Relaxed structures from a DFT study of As on Al's site at the prismatic stacking fault on (11-20) in AlN (P63mc)

They can include metastable forms and reference structures, such as a clean host or a free molecule. Learned potentials proposed many of the starting structures, and made any amorphous part.

A guest at one site (Al119AsN120), relaxed in r2SCAN:
240
Lattice="9.9579 0 0 0 10.7633 0 -2.4895 0 23.4933" pbc="T T T"
As 0.013 0.904 0.713
N 3.051 0.914 0.694
Al 4.974 0.901 0.712
N 0.599 4.474 0.71
Al 2.505 4.485 0.706
N 5.593 4.489 0.729
Al 7.489 4.481 0.718
Al 0.013 6.276 0.715
N 3.084 6.286 0.721
Al 4.985 6.278 0.717
N 8.07 6.278 0.722
Al 7.432 9.823 0.737
Al 2.519 9.86 0.721
N 5.542 9.856 0.725
N 7.955 0.867 0.774
N 0.603 9.759 0.778
Al 2.516 1.794 2.282
N 5.539 1.793 2.287
Al 7.429 1.797 2.321
Al 0 3.602 2.28
N 3.077 3.591 2.273
Al 4.977 3.595 2.273
N 8.061 3.575 2.28
N 0.591 7.143 2.294
Al 2.491 7.168 2.277
N 5.569 7.168 2.279
Al 7.466 7.156 2.28
Al -0.016 8.917 2.327
N 3.078 8.966 2.285
Al 4.972 8.958 2.284
N 8.048 8.952 2.291
N 0.601 1.799 2.404
N 3.076 0.887 3.837
Al 4.97 0.886 3.842
N 0.59 4.473 3.84
Al 2.49 4.48 3.832
N 5.569 4.477 3.832
Al 7.468 4.477 3.836
Al 0 6.259 3.845
N 3.081 6.273 3.833
Al 4.979 6.271 3.833
N 8.058 6.267 3.836
Al 2.485 9.858 3.838
N 5.563 9.858 3.835
Al 7.458 9.854 3.843
Al -0.019 0.869 3.9
N 8.045 0.886 3.85
N 0.582 9.848 3.852
N 0.588 1.78 5.422
Al 2.487 1.789 5.392
N 5.565 1.785 5.391
Al 7.461 1.789 5.402
Al 0 3.573 5.393
N 3.077 3.582 5.385
Al 4.977 3.579 5.386
N 8.057 3.58 5.389
N 0.59 7.161 5.393
Al 2.491 7.169 5.387
N 5.568 7.166 5.386
Al 7.467 7.168 5.388
Al -0.002 8.95 5.405
N 3.077 8.964 5.39
Al 4.976 8.959 5.389
N 8.056 8.961 5.393
N 3.08 0.897 6.941
Al 4.977 0.88 6.941
N 8.057 0.895 6.947
N 0.591 4.469 6.941
Al 2.489 4.488 6.937
N 5.57 4.47 6.937
Al 7.468 4.488 6.938
Al 0 6.259 6.942
N 3.081 6.279 6.938
Al 4.979 6.262 6.936
N 8.06 6.278 6.939
N 0.59 9.85 6.948
Al 2.489 9.869 6.941
N 5.568 9.852 6.939
Al 7.466 9.868 6.942
Al -0.002 0.877 6.961
N 0.602 1.781 8.498
Al 2.493 1.811 8.497
N 5.579 1.781 8.487
Al 7.47 1.811 8.498
Al 0.004 3.56 8.498
N 3.091 3.591 8.487
Al 4.982 3.562 8.495
N 8.07 3.591 8.487
N 0.602 7.16 8.488
Al 2.493 7.192 8.494
N 5.58 7.162 8.485
Al 7.471 7.191 8.494
Al 0.003 8.939 8.502
Al 4.982 8.942 8.496
N 3.091 8.972 8.489
N 8.07 8.971 8.489
Al 0.012 0.889 10.018
Al 4.991 0.889 10.012
N 3.097 0.954 10.012
N 8.075 0.954 10.01
N 0.607 4.419 10.013
N 5.585 4.419 10.011
Al 2.502 4.485 10.013
Al 7.481 4.486 10.012
Al 0.013 6.271 10.014
N 3.097 6.338 10.011
Al 4.992 6.272 10.012
N 8.075 6.338 10.01
N 0.607 9.798 10.015
N 5.585 9.799 10.011
Al 2.502 9.865 10.015
Al 7.481 9.864 10.013
Al 2.505 0.892 11.815
Al 7.482 0.892 11.81
N 0.611 0.956 11.813
N 5.587 0.958 11.81
N 3.099 4.421 11.813
N 8.078 4.422 11.81
Al 0.015 4.487 11.816
Al 4.994 4.487 11.815
N 0.609 6.341 11.813
Al 2.505 6.274 11.815
N 5.588 6.341 11.811
Al 7.484 6.275 11.814
N 3.099 9.802 11.814
N 8.077 9.801 11.811
Al 0.015 9.867 11.818
Al 4.994 9.868 11.816
Al 0.011 1.817 13.33
N 3.098 1.787 13.335
Al 4.989 1.817 13.329
N 8.078 1.788 13.323
N 0.609 3.597 13.337
Al 2.501 3.567 13.334
N 5.588 3.597 13.337
Al 7.479 3.567 13.329
Al 0.011 7.198 13.333
N 3.098 7.167 13.337
Al 4.99 7.198 13.332
N 8.077 7.168 13.334
Al 2.501 8.947 13.335
Al 7.479 8.947 13.331
N 0.609 8.977 13.339
N 5.587 8.977 13.337
N 0.605 0.906 14.88
Al 2.501 0.889 14.888
N 5.581 0.906 14.879
Al 7.479 0.889 14.87
Al 0.012 4.498 14.889
N 3.093 4.481 14.885
Al 4.991 4.498 14.889
N 8.072 4.483 14.876
N 0.604 6.289 14.886
Al 2.501 6.271 14.891
N 5.582 6.289 14.885
Al 7.48 6.272 14.887
Al 0.012 9.88 14.889
N 3.093 9.861 14.886
Al 4.99 9.879 14.889
N 8.071 9.862 14.878
Al 0.018 1.802 16.431
N 3.095 1.798 16.431
Al 4.992 1.803 16.431
N 8.076 1.801 16.397
N 0.607 3.597 16.435
Al 2.506 3.591 16.44
N 5.585 3.596 16.435
Al 7.487 3.593 16.43
Al 0.016 7.184 16.438
N 3.095 7.178 16.437
Al 4.995 7.183 16.439
N 8.074 7.18 16.429
N 0.606 8.976 16.435
Al 2.505 8.971 16.44
N 5.584 8.976 16.436
Al 7.485 8.97 16.432
Al 7.481 0.902 17.935
N 0.616 0.906 17.978
Al 2.511 0.904 17.988
N 5.582 0.902 17.977
N -1.879 4.503 17.972
Al 0.018 4.494 17.989
N 3.099 4.491 17.991
Al 5.001 4.493 17.992
N 0.608 6.288 17.991
Al 2.507 6.284 17.993
N 5.587 6.289 17.993
Al 7.488 6.292 17.987
N -1.88 9.877 17.974
Al 0.021 9.88 17.987
N 3.097 9.871 17.992
Al 4.995 9.875 17.989
N -1.882 1.805 19.434
Al 0.013 1.802 19.533
N 3.116 1.804 19.537
Al 5.011 1.805 19.536
N 0.61 3.597 19.544
Al 2.511 3.594 19.546
N 5.599 3.598 19.543
Al 7.504 3.603 19.53
N -1.881 7.215 19.527
Al 0.019 7.19 19.542
N 3.097 7.185 19.544
Al 4.994 7.191 19.542
N 0.608 8.981 19.542
Al 2.507 8.978 19.545
N 5.59 8.984 19.546
Al 7.49 8.998 19.534
Al 7.509 0.945 21.009
N -1.883 4.584 21.043
N 0.66 0.886 21.06
Al 2.532 0.896 21.083
N 5.596 0.906 21.102
Al 0.012 4.501 21.094
N 3.114 4.496 21.094
Al 5.01 4.497 21.092
N 0.613 6.297 21.096
Al 2.509 6.285 21.096
N 5.58 6.301 21.1
Al 7.479 6.332 21.075
N -1.884 9.891 21.104
Al 0.023 9.884 21.094
N 3.11 9.863 21.105
Al 5.006 9.875 21.102
N -1.711 2.039 22.241
Al 0.059 1.848 22.569
Al 4.991 1.804 22.645
Al 7.506 3.651 22.576
Al 0.013 7.179 22.65
Al 2.494 8.968 22.647
Al 7.475 8.967 22.643
N 3.095 1.798 22.657
N 0.656 3.639 22.653
Al 2.529 3.609 22.652
N 5.594 3.592 22.655
N -1.889 7.185 22.656
N 3.091 7.178 22.661
Al 4.99 7.177 22.657
N 0.595 8.976 22.653
N 5.579 8.978 22.67

A guest at one site (Al119AsN120), relaxed in r2SCAN:
240
Lattice="9.9579 0 0 0 10.7633 0 -2.4895 0 23.4933" pbc="T T T"
As 0.011 0.888 0.719
N 3.053 0.87 0.718
Al 4.976 0.893 0.718
N 7.952 0.966 0.718
N 0.592 4.487 0.718
Al 2.493 4.494 0.718
N 5.573 4.49 0.718
Al 7.47 4.503 0.718
Al 0.027 6.289 0.718
N 3.088 6.284 0.718
Al 4.99 6.288 0.718
N 8.079 6.287 0.718
N 0.781 9.38 0.718
Al 2.549 9.77 0.718
N 5.582 9.866 0.718
Al 7.477 9.86 0.718
Al 2.519 1.8 2.279
N 5.542 1.802 2.282
Al 7.432 1.835 2.303
N 0.605 1.89 2.344
N 3.083 3.598 2.273
Al 4.977 3.604 2.275
N 8.053 3.612 2.281
Al -0.01 3.654 2.294
N 0.599 7.086 2.332
Al 2.494 7.172 2.281
N 5.597 7.168 2.276
Al 7.493 7.174 2.277
Al 0.036 8.88 2.287
N 3.145 8.948 2.312
Al 5.017 8.961 2.288
N 8.082 8.977 2.272
Al 0.003 0.891 3.85
N 3.082 0.896 3.832
Al 4.981 0.893 3.837
N 8.065 0.91 3.822
Al 2.496 4.487 3.836
N 5.572 4.484 3.834
Al 7.467 4.497 3.843
N 3.096 6.274 3.837
Al 4.991 6.281 3.831
N 8.062 6.282 3.844
N 0.601 9.862 3.818
Al 2.507 9.859 3.825
N 5.595 9.872 3.836
Al 7.491 9.871 3.828
N 0.597 4.48 3.863
Al 0.003 6.257 3.873
N 0.596 1.783 5.397
Al 2.496 1.793 5.388
N 5.576 1.791 5.387
Al 7.474 1.797 5.389
Al 0.006 3.576 5.398
N 3.086 3.586 5.388
Al 4.984 3.585 5.386
N 8.063 3.59 5.389
N 0.602 7.176 5.404
Al 2.504 7.177 5.385
N 5.579 7.177 5.388
Al 7.477 7.184 5.39
Al 0.016 8.967 5.385
N 3.09 8.973 5.389
Al 4.991 8.97 5.384
N 8.074 8.977 5.385
Al 0.007 0.882 6.944
N 3.089 0.903 6.94
Al 4.986 0.886 6.937
N 8.066 0.904 6.938
N 0.597 4.475 6.945
Al 2.496 4.493 6.937
N 5.576 4.477 6.938
Al 7.474 4.496 6.938
Al 0.008 6.268 6.945
N 3.089 6.284 6.94
Al 4.986 6.269 6.935
N 8.067 6.287 6.941
N 0.6 9.858 6.941
Al 2.498 9.875 6.936
N 5.579 9.859 6.939
Al 7.477 9.876 6.935
N 0.607 1.784 8.491
Al 2.499 1.815 8.494
N 5.585 1.785 8.487
Al 7.476 1.815 8.494
Al 0.008 3.564 8.498
N 3.096 3.595 8.488
Al 4.987 3.566 8.493
N 8.074 3.596 8.488
N 0.608 7.166 8.493
Al 2.499 7.196 8.494
N 5.586 7.167 8.487
Al 7.477 7.197 8.495
Al 0.01 8.946 8.494
Al 4.988 8.947 8.493
N 3.097 8.977 8.488
N 8.076 8.978 8.486
Al 0.016 0.892 10.014
Al 4.995 0.893 10.011
N 3.099 0.959 10.013
N 8.078 0.959 10.012
N 0.61 4.42 10.015
N 5.588 4.421 10.012
Al 2.505 4.487 10.012
Al 7.484 4.487 10.012
Al 0.016 6.274 10.015
N 3.099 6.34 10.013
Al 4.995 6.275 10.011
N 8.078 6.341 10.013
N 0.61 9.803 10.013
N 5.589 9.803 10.012
Al 2.505 9.868 10.012
Al 7.484 9.869 10.011
Al 2.506 0.892 11.815
Al 7.484 0.892 11.814
N 0.61 0.958 11.815
N 5.588 0.959 11.814
N 3.099 4.421 11.814
N 8.078 4.421 11.813
Al 0.016 4.487 11.816
Al 4.994 4.487 11.814
N 0.61 6.34 11.816
Al 2.506 6.274 11.815
N 5.588 6.341 11.814
Al 7.484 6.274 11.814
N 3.099 9.802 11.814
N 8.078 9.802 11.813
Al 0.016 9.868 11.815
Al 4.995 9.869 11.815
Al 0.009 1.814 13.333
N 3.096 1.784 13.339
Al 4.988 1.815 13.333
N 8.075 1.784 13.338
N 0.607 3.594 13.34
Al 2.498 3.565 13.333
N 5.585 3.595 13.339
Al 7.477 3.564 13.331
Al 0.009 7.196 13.334
N 3.096 7.166 13.339
Al 4.988 7.197 13.332
N 8.075 7.166 13.337
Al 2.499 8.947 13.333
Al 7.478 8.946 13.332
N 0.607 8.977 13.339
N 5.586 8.977 13.339
N 0.599 0.903 14.887
Al 2.497 0.886 14.89
N 5.577 0.903 14.887
Al 7.476 0.885 14.888
Al 0.007 4.494 14.89
N 3.088 4.476 14.888
Al 4.986 4.494 14.889
N 8.067 4.476 14.884
N 0.599 6.285 14.887
Al 2.497 6.268 14.89
N 5.577 6.285 14.886
Al 7.476 6.267 14.887
Al 0.008 9.875 14.89
N 3.088 9.858 14.888
Al 4.986 9.875 14.89
N 8.067 9.858 14.886
Al 0.009 1.795 16.439
N 3.088 1.791 16.438
Al 4.987 1.796 16.439
N 8.067 1.79 16.434
N 0.598 3.589 16.438
Al 2.498 3.585 16.44
N 5.577 3.589 16.437
Al 7.477 3.584 16.435
Al 0.01 7.177 16.439
N 3.088 7.173 16.438
Al 4.988 7.178 16.438
N 8.068 7.172 16.432
N 0.599 8.97 16.438
Al 2.499 8.966 16.44
N 5.578 8.971 16.439
Al 7.478 8.965 16.438
N 0.599 0.896 17.991
Al 2.498 0.895 17.991
N 5.577 0.897 17.992
Al 7.476 0.891 17.983
N -1.892 4.481 17.985
Al 0.008 4.484 17.991
N 3.087 4.484 17.992
Al 4.986 4.487 17.989
N 0.599 6.277 17.99
Al 2.498 6.278 17.992
N 5.578 6.28 17.989
Al 7.478 6.277 17.982
N -1.889 9.864 17.99
Al 0.01 9.866 17.991
N 3.09 9.866 17.991
Al 4.989 9.867 17.992
N -1.894 1.785 19.534
Al 0.006 1.791 19.542
N 3.086 1.793 19.544
Al 4.984 1.795 19.541
N 0.596 3.583 19.543
Al 2.494 3.587 19.544
N 5.573 3.587 19.542
Al 7.474 3.578 19.532
N -1.887 7.178 19.527
Al 0.014 7.175 19.545
N 3.089 7.179 19.543
Al 4.987 7.182 19.54
N 0.601 8.971 19.542
Al 2.501 8.972 19.546
N 5.584 8.974 19.546
Al 7.484 8.969 19.545
N 0.592 0.895 21.098
Al 2.491 0.894 21.093
N 5.576 0.909 21.108
Al 7.472 0.892 21.08
N -1.892 4.481 21.067
Al 0.006 4.486 21.094
N 3.083 4.485 21.096
Al 4.977 4.496 21.087
N 0.607 6.273 21.093
Al 2.501 6.282 21.099
N 5.573 6.281 21.086
Al 7.471 6.257 21.057
N -1.888 9.862 21.112
Al 0.018 9.858 21.105
N 3.106 9.873 21.093
Al 5.001 9.87 21.102
N 3.053 1.802 22.648
Al 4.943 1.835 22.626
N -1.885 1.889 22.587
N 5.563 3.611 22.649
Al 7.459 3.654 22.637
N -1.891 7.086 22.598
Al 0.005 7.172 22.649
N 0.655 8.947 22.618
Al 7.505 8.88 22.643
Al 2.527 8.962 22.641
Al 0.03 1.8 22.651
N 0.594 3.597 22.658
Al 2.487 3.604 22.654
N 3.108 7.168 22.654
Al 5.003 7.174 22.653
N 5.592 8.976 22.658

A guest at one site (Al119AsN120), relaxed in r2SCAN:
240
Lattice="9.9579 0 0 0 10.7633 0 -2.4895 0 23.4933" pbc="T T T"
As 0.011 0.901 0.721
N 3.049 0.912 0.74
Al 4.972 0.898 0.723
N 7.954 0.864 0.66
N 0.597 4.471 0.724
Al 2.503 4.483 0.728
N 5.591 4.486 0.705
Al 7.487 4.479 0.717
Al 0.011 6.273 0.719
N 3.082 6.283 0.714
Al 4.983 6.275 0.717
N 8.068 6.276 0.712
N 0.601 9.757 0.656
Al 7.43 9.821 0.697
Al 2.517 9.858 0.714
N 5.54 9.853 0.709
N 5.583 1.795 2.271
Al 7.479 1.801 2.282
N 3.144 3.636 2.275
Al 5.017 3.606 2.276
N 8.081 3.589 2.272
N 0.598 7.182 2.271
Al 2.5 7.177 2.278
N 5.578 7.175 2.266
Al 7.477 7.175 2.27
Al 0.004 8.965 2.284
N 3.082 8.974 2.275
Al 4.981 8.965 2.28
N 8.066 8.976 2.257
Al 2.546 1.845 2.359
Al 0.036 3.647 2.352
N 0.777 2.036 2.688
Al 5.02 0.893 3.845
N 8.084 0.904 3.826
Al 2.499 4.499 3.834
N 5.602 4.492 3.833
Al 7.497 4.495 3.836
N 3.1 6.296 3.832
Al 4.997 6.282 3.831
N 8.068 6.299 3.827
N 0.603 9.887 3.823
Al 2.51 9.882 3.834
N 5.598 9.859 3.823
Al 7.493 9.873 3.825
Al 0.038 0.941 3.92
N 3.147 0.884 3.868
N 0.604 4.581 3.884
Al 0.009 6.328 3.853
Al 2.501 1.801 5.395
N 5.603 1.798 5.391
Al 7.499 1.805 5.392
Al 0.034 3.599 5.397
N 3.098 3.597 5.385
Al 4.999 3.589 5.381
N 8.087 3.598 5.385
N 0.607 7.21 5.401
Al 2.507 7.19 5.386
N 5.584 7.18 5.385
Al 7.482 7.19 5.385
Al 0.02 8.993 5.394
N 3.096 8.981 5.387
Al 4.995 8.973 5.382
N 8.077 8.984 5.383
N 0.606 1.8 5.495
Al 4.997 0.893 6.937
Al 2.504 4.5 6.936
N 5.587 4.481 6.936
Al 7.487 4.499 6.932
Al 0.016 6.281 6.938
N 3.095 6.292 6.937
Al 4.993 6.272 6.932
N 8.074 6.294 6.935
Al 2.507 9.886 6.938
N 5.584 9.862 6.936
Al 7.481 9.881 6.936
Al 0.009 0.89 6.991
N 3.103 0.911 6.951
N 8.069 0.906 6.951
N 0.608 4.493 6.955
N 0.607 9.867 6.954
N 0.614 1.793 8.527
Al 2.505 1.819 8.501
N 5.59 1.789 8.492
Al 7.479 1.82 8.499
Al 0.016 3.572 8.499
N 3.102 3.6 8.488
Al 4.993 3.569 8.49
N 8.081 3.6 8.487
N 0.612 7.172 8.494
Al 2.503 7.2 8.493
N 5.59 7.169 8.486
Al 7.482 7.199 8.491
Al 0.014 8.948 8.498
Al 4.992 8.95 8.49
N 3.102 8.98 8.488
N 8.08 8.979 8.486
Al 0.016 0.895 10.03
Al 4.997 0.894 10.011
N 3.104 0.959 10.02
N 8.079 0.96 10.018
N 0.613 4.428 10.018
N 5.592 4.424 10.011
Al 2.508 4.49 10.01
Al 7.487 4.49 10.009
Al 0.019 6.277 10.013
N 3.102 6.343 10.014
Al 4.998 6.277 10.009
N 8.08 6.343 10.012
N 0.611 9.803 10.019
N 5.592 9.803 10.011
Al 2.507 9.87 10.011
Al 7.487 9.869 10.009
Al 2.506 0.888 11.817
Al 7.482 0.889 11.814
N 0.611 0.951 11.826
N 5.588 0.955 11.815
N 3.099 4.421 11.814
N 8.078 4.421 11.813
Al 0.016 4.488 11.815
Al 4.995 4.487 11.811
N 0.61 6.341 11.817
Al 2.505 6.274 11.814
N 5.589 6.34 11.813
Al 7.484 6.274 11.812
N 3.099 9.798 11.815
N 8.078 9.799 11.813
Al 0.016 9.863 11.817
Al 4.994 9.866 11.811
Al 0.006 1.812 13.335
N 3.094 1.782 13.341
Al 4.985 1.812 13.329
N 8.073 1.782 13.336
N 0.604 3.592 13.339
Al 2.496 3.562 13.33
N 5.583 3.592 13.336
Al 7.475 3.562 13.328
Al 0.006 7.193 13.334
N 3.094 7.162 13.341
Al 4.985 7.193 13.331
N 8.073 7.162 13.339
Al 2.496 8.942 13.331
Al 7.474 8.942 13.328
N 0.605 8.971 13.342
N 5.583 8.973 13.337
N 0.594 0.897 14.888
Al 2.491 0.881 14.887
N 5.572 0.897 14.883
Al 7.47 0.88 14.88
Al 0.002 4.488 14.888
N 3.083 4.471 14.887
Al 4.981 4.488 14.886
N 8.062 4.471 14.885
N 0.594 6.279 14.888
Al 2.492 6.262 14.888
N 5.573 6.279 14.885
Al 7.47 6.261 14.885
Al 0.002 9.87 14.888
N 3.083 9.853 14.887
Al 4.981 9.87 14.885
N 8.062 9.852 14.883
Al 0.002 1.789 16.435
N 3.08 1.784 16.436
Al 4.978 1.789 16.43
N 8.06 1.784 16.425
N 0.591 3.582 16.438
Al 2.491 3.578 16.436
N 5.57 3.581 16.435
Al 7.47 3.577 16.432
Al 0.002 7.169 16.437
N 3.081 7.165 16.438
Al 4.98 7.169 16.435
N 8.06 7.164 16.435
N 0.591 8.962 16.436
Al 2.491 8.958 16.435
N 5.57 8.962 16.433
Al 7.469 8.956 16.429
N 0.589 0.887 17.988
Al 2.487 0.886 17.984
N 5.566 0.885 17.98
Al 7.465 0.883 17.964
N -1.9 4.473 17.987
Al -0.001 4.476 17.989
N 3.078 4.475 17.991
Al 4.978 4.476 17.986
N 0.59 6.269 17.99
Al 2.489 6.268 17.989
N 5.568 6.268 17.988
Al 7.468 6.265 17.983
N -1.901 9.854 17.98
Al -0.001 9.857 17.985
N 3.077 9.856 17.989
Al 4.976 9.856 17.983
N -1.903 1.779 19.507
Al -0.004 1.784 19.537
N 3.073 1.784 19.538
Al 4.97 1.784 19.524
N 0.586 3.577 19.544
Al 2.485 3.578 19.542
N 5.566 3.575 19.539
Al 7.466 3.572 19.534
N -1.902 7.16 19.536
Al -0.001 7.164 19.541
N 3.077 7.165 19.542
Al 4.975 7.163 19.539
Al 7.464 8.949 19.522
N 0.585 8.958 19.539
Al 2.485 8.958 19.538
N 5.565 8.956 19.535
Al 7.448 0.867 21.027
N 0.585 0.883 21.091
Al 2.479 0.884 21.086
N 5.554 0.882 21.076
N -1.901 4.471 21.087
Al -0.002 4.477 21.096
N 3.078 4.475 21.095
Al 4.976 4.473 21.091
N 0.589 6.27 21.095
Al 2.488 6.269 21.095
N 5.566 6.263 21.091
Al 7.466 6.257 21.083
N -1.91 9.846 21.076
Al -0.006 9.854 21.09
N 3.072 9.856 21.092
Al 4.966 9.85 21.085
N -1.89 1.796 22.524
Al 0.024 1.791 22.646
N 3.048 1.791 22.641
Al 4.938 1.794 22.606
N 5.57 3.572 22.648
Al 7.466 3.599 22.648
N -1.9 7.141 22.634
N 3.077 7.165 22.648
Al 4.975 7.153 22.647
N 5.556 8.949 22.636
Al 7.45 8.915 22.6
N 0.587 8.963 22.643
Al 2.481 8.956 22.643
N 0.586 3.588 22.655
Al 2.485 3.592 22.655
Al 0 7.165 22.65

A guest at one site (Al119AsN120), relaxed in r2SCAN:
240
Lattice="9.9579 0 0 0 10.7633 0 -2.4895 0 23.4933" pbc="T T T"
Al -0.013 0.861 0.749
N 3.1 0.908 0.698
Al 5.001 0.898 0.721
Al 2.371 4.499 0.746
N 5.712 4.48 0.714
Al 7.634 4.478 0.71
Al -0.012 6.32 0.741
N 3.1 6.254 0.72
Al 5 6.278 0.717
N 8.06 6.316 0.721
N 0.606 9.845 0.736
Al 2.503 9.866 0.719
N 5.575 9.867 0.714
Al 7.477 9.863 0.724
N 8.06 0.881 0.754
N 0.482 4.55 0.837
N 0.606 1.792 2.279
Al 2.505 1.801 2.26
N 5.572 1.793 2.272
Al 7.473 1.788 2.287
Al -0.013 3.583 2.323
N 3.1 3.6 2.253
Al 5 3.585 2.273
N 8.06 3.57 2.308
N 0.608 7.192 2.294
Al 2.504 7.175 2.273
N 5.575 7.169 2.273
Al 7.475 7.178 2.281
Al 0.01 8.969 2.29
N 3.095 8.971 2.273
Al 4.99 8.969 2.273
N 8.064 8.97 2.282
Al 0.013 0.898 3.835
N 3.089 0.902 3.821
Al 4.985 0.895 3.829
N 8.069 0.895 3.839
Al 2.504 4.485 3.827
N 5.575 4.486 3.822
Al 7.475 4.486 3.837
Al 0.015 6.274 3.833
N 3.089 6.281 3.829
Al 4.985 6.279 3.831
N 8.07 6.277 3.83
N 0.601 9.87 3.837
Al 2.5 9.869 3.826
N 5.579 9.865 3.826
Al 7.479 9.868 3.834
N 0.607 4.481 3.859
N 0.6 1.792 5.39
Al 2.5 1.797 5.379
N 5.579 1.791 5.381
Al 7.48 1.796 5.387
Al 0.011 3.585 5.399
N 3.093 3.59 5.381
Al 4.99 3.585 5.381
N 8.066 3.591 5.392
N 0.599 7.174 5.389
Al 2.498 7.179 5.382
N 5.58 7.173 5.382
Al 7.482 7.177 5.383
Al 0.011 8.967 5.386
N 3.09 8.973 5.382
Al 4.99 8.967 5.381
N 8.068 8.971 5.386
Al 0.009 0.886 6.937
N 3.09 0.905 6.933
Al 4.988 0.887 6.932
N 8.068 0.904 6.939
N 0.601 4.478 6.947
Al 2.499 4.495 6.932
N 5.578 4.478 6.933
Al 7.477 4.495 6.937
Al 0.01 6.269 6.937
N 3.09 6.287 6.935
Al 4.988 6.27 6.932
N 8.069 6.286 6.938
N 0.6 9.858 6.939
Al 2.499 9.877 6.932
N 5.579 9.859 6.934
Al 7.478 9.876 6.934
N 0.608 1.785 8.488
Al 2.5 1.815 8.49
N 5.587 1.785 8.484
Al 7.479 1.815 8.493
Al 0.011 3.565 8.497
N 3.098 3.596 8.485
Al 4.989 3.566 8.49
N 8.076 3.596 8.488
N 0.608 7.167 8.488
Al 2.5 7.197 8.491
N 5.587 7.167 8.484
Al 7.479 7.198 8.492
Al 0.011 8.947 8.493
Al 4.989 8.948 8.49
N 3.098 8.978 8.484
N 8.077 8.978 8.486
Al 0.018 0.893 10.012
Al 4.996 0.894 10.009
N 3.1 0.96 10.011
N 8.08 0.96 10.012
N 0.612 4.421 10.015
N 5.589 4.423 10.009
Al 2.507 4.488 10.011
Al 7.485 4.489 10.01
Al 0.018 6.275 10.012
N 3.101 6.342 10.011
Al 4.996 6.276 10.009
N 8.079 6.342 10.011
N 0.611 9.803 10.013
N 5.59 9.803 10.01
Al 2.507 9.87 10.01
Al 7.486 9.869 10.01
Al 2.507 0.894 11.815
Al 7.486 0.893 11.814
N 0.611 0.96 11.815
N 5.59 0.96 11.812
N 3.1 4.422 11.814
N 8.08 4.422 11.811
Al 0.018 4.488 11.817
Al 4.996 4.489 11.812
N 0.611 6.342 11.815
Al 2.507 6.276 11.815
N 5.59 6.342 11.812
Al 7.486 6.276 11.814
N 3.101 9.803 11.814
N 8.08 9.803 11.813
Al 0.018 9.869 11.816
Al 4.996 9.87 11.813
Al 0.011 1.815 13.335
N 3.097 1.785 13.341
Al 4.989 1.816 13.331
N 8.077 1.785 13.338
N 0.609 3.596 13.342
Al 2.5 3.566 13.334
N 5.587 3.596 13.336
Al 7.479 3.565 13.328
Al 0.011 7.198 13.335
N 3.098 7.167 13.34
Al 4.99 7.198 13.332
N 8.077 7.167 13.338
Al 2.5 8.948 13.334
Al 7.479 8.947 13.332
N 0.609 8.978 13.342
N 5.587 8.978 13.338
N 0.6 0.905 14.892
Al 2.499 0.887 14.893
N 5.579 0.904 14.885
Al 7.478 0.886 14.889
Al 0.01 4.495 14.893
N 3.089 4.478 14.891
Al 4.987 4.495 14.887
N 8.07 4.478 14.879
N 0.6 6.287 14.891
Al 2.498 6.27 14.893
N 5.579 6.286 14.887
Al 7.478 6.269 14.889
Al 0.009 9.877 14.893
N 3.09 9.859 14.89
Al 4.988 9.876 14.89
N 8.069 9.858 14.886
Al 0.01 1.797 16.446
N 3.09 1.791 16.444
Al 4.99 1.796 16.438
N 8.069 1.792 16.435
N 0.603 3.59 16.444
Al 2.5 3.585 16.444
N 5.577 3.591 16.432
Al 7.479 3.585 16.426
Al 0.009 7.179 16.443
N 3.091 7.173 16.443
Al 4.992 7.177 16.441
N 8.068 7.174 16.436
N 0.601 8.973 16.444
Al 2.5 8.967 16.443
N 5.579 8.971 16.438
Al 7.48 8.967 16.439
N 0.599 0.902 18.004
Al 2.496 0.895 17.996
N 5.579 0.895 17.986
Al 7.482 0.898 17.99
N -1.883 4.481 17.966
Al 0.015 4.485 17.999
N 3.086 4.486 18.003
Al 4.986 4.486 17.988
N 0.6 6.28 17.996
Al 2.496 6.279 17.994
N 5.58 6.277 17.995
Al 7.484 6.274 17.992
N -1.888 9.87 17.988
Al 0.011 9.869 17.999
N 3.089 9.865 17.998
Al 4.99 9.868 17.991
N -1.884 1.792 19.546
Al 4.983 1.788 19.537
N 5.57 3.57 19.516
Al 7.456 3.583 19.502
N -1.882 7.191 19.531
Al 4.986 7.178 19.544
N 5.575 8.97 19.542
Al 7.479 8.969 19.536
Al 0.016 1.801 19.565
N 3.082 1.793 19.552
N 0.611 3.6 19.573
Al 2.511 3.585 19.552
Al 0.015 7.175 19.552
N 3.085 7.169 19.552
N 0.606 8.971 19.552
Al 2.5 8.969 19.551
N -2.008 4.55 20.988
N 0.611 0.908 21.127
Al 2.511 0.898 21.103
N 5.57 0.881 21.071
Al 7.456 0.861 21.076
Al -0.119 4.499 21.08
N 3.222 4.481 21.11
Al 5.145 4.478 21.114
N 0.611 6.254 21.105
Al 2.511 6.278 21.108
N 5.571 6.316 21.104
Al 7.456 6.32 21.084
N -1.883 9.845 21.089
Al 0.014 9.866 21.106
N 3.086 9.867 21.111
Al 4.987 9.863 21.1
N -2.008 1.661 22.659
Al -0.118 1.764 22.659
N 3.222 1.798 22.659
Al 5.145 1.806 22.659
Al -2.23 3.588 22.659
N -0.203 3.588 22.659
As 2.498 3.586 22.659
N 5.704 3.588 22.659
N -1.885 7.175 22.659
Al 0.013 7.158 22.659
N 3.084 7.173 22.659
Al 4.986 7.189 22.659
N 0.597 8.96 22.659
Al 2.492 8.967 22.659
N 5.581 8.98 22.659
Al 7.487 8.973 22.659
